Relaxed surfaces of KHoO2 (R-3m)

Miller indices refer to the conventional cell with roughly a = 3.4 Å, c = 18.6 Å. A slab's termination, or an adsorbate's site, needn't be the most stable one. Unless it was free, the lattice is the bulk crystal's, which may come from another functional.

A (0001) slab (8 Ho, 8 K and 16 O atoms), relaxed in r2SCAN+rVV10 with the first 10 atoms held:
32
Lattice="3.42 0 0 0 5.9236 0 0 0 40.1633" pbc="T T F"
Ho 0 0 17.006
Ho 1.71 2.962 17.006
O 0 1.975 18.155
O 1.71 4.936 18.155
K 1.71 0.987 20.082
K 0 3.949 20.082
O 0 0 22.008
O 1.71 2.962 22.008
Ho 0 1.975 23.157
Ho 1.71 4.936 23.157
K 0 0.124 8.063
O 1.71 5.015 9.656
O 0 1.912 9.782
Ho 0 3.926 10.77
Ho 1.71 0.997 10.934
O 1.71 3.003 11.967
O 0 5.883 12.027
K 0 1.992 13.944
K 1.71 4.915 13.916
O 1.71 0.989 15.857
O 0 3.947 15.864
O 1.71 0.989 24.299
O 0 3.947 24.306
K 0 0.021 26.248
K 1.71 2.944 26.22
O 1.71 4.977 28.136
O 0 1.934 28.196
Ho 0 3.94 29.23
Ho 1.71 1.01 29.394
O 1.71 3.025 30.382
O 0 5.845 30.507
K 1.71 4.812 32.101
